Relaxed structures: I41md NbP(001) on Pmn21 Cu2MgSiSe4(110)

6 cells of NbP(001) on 1 of Cu2MgSiSe4(110), with [010] along [001]; the film is strained by +4.1% and −2.6% in the plane and −0.5% along its normal. The learned potential PET-MAD placed the film on the substrate, for up to three pairs of terminations. DFT then relaxed up to 6 Å on each side of the interface, with the rest of the substrate held and the rest of the film rigid, and the same atoms of each slab alone.

The strained slab of I41md NbP(001) alone (30 Nb and 30 P atoms), relaxed in r2SCAN+rVV10:
60
Lattice="6.4949 0 0 0 10.4114 0 0 0 25.6" pbc="T T F"
Nb 1.569 2.694 6.666
Nb 4.816 2.692 6.666
Nb 1.569 6.176 6.682
Nb 4.817 6.177 6.681
Nb 1.569 9.657 6.665
Nb 4.816 9.657 6.665
P 3.193 4.433 7.449
P 6.44 4.433 7.449
P 3.192 0.969 7.463
P 6.441 0.969 7.463
P 3.193 7.918 7.45
P 6.44 7.918 7.45
Nb 1.569 0.969 9.391
Nb 4.816 0.969 9.391
Nb 1.569 4.439 9.384
Nb 4.816 4.439 9.384
Nb 1.569 7.911 9.385
Nb 4.816 7.912 9.385
P 3.193 2.706 10.338
P 6.44 2.706 10.338
P 3.193 6.175 10.336
P 6.44 6.175 10.336
P 3.193 9.645 10.338
P 6.44 9.645 10.338
Nb 3.193 0.97 12.214
Nb 6.44 0.97 12.214
Nb 3.193 4.44 12.214
Nb 6.44 4.44 12.214
Nb 3.193 7.911 12.214
Nb 6.44 7.911 12.214
P 1.57 2.705 13.154
P 4.817 2.705 13.154
P 1.57 6.175 13.154
P 4.817 6.175 13.154
P 1.57 9.646 13.154
P 4.817 9.646 13.154
Nb 3.194 2.697 15.061
Nb 6.441 2.697 15.061
Nb 3.194 6.167 15.061
Nb 6.441 6.167 15.061
Nb 3.194 9.638 15.061
Nb 6.441 9.638 15.061
P 1.571 0.96 16.006
P 4.819 0.96 16.006
P 1.571 4.431 16.006
P 4.819 4.431 16.006
P 1.571 7.901 16.006
P 4.819 7.901 16.006
Nb 1.571 2.695 17.924
Nb 4.819 2.695 17.924
Nb 1.571 6.165 17.924
Nb 4.819 6.165 17.924
Nb 1.571 9.636 17.924
Nb 4.819 9.636 17.924
P 3.192 0.958 18.798
P 6.439 0.958 18.798
P 3.192 4.429 18.798
P 6.439 4.429 18.798
P 3.192 7.899 18.798
P 6.439 7.899 18.798
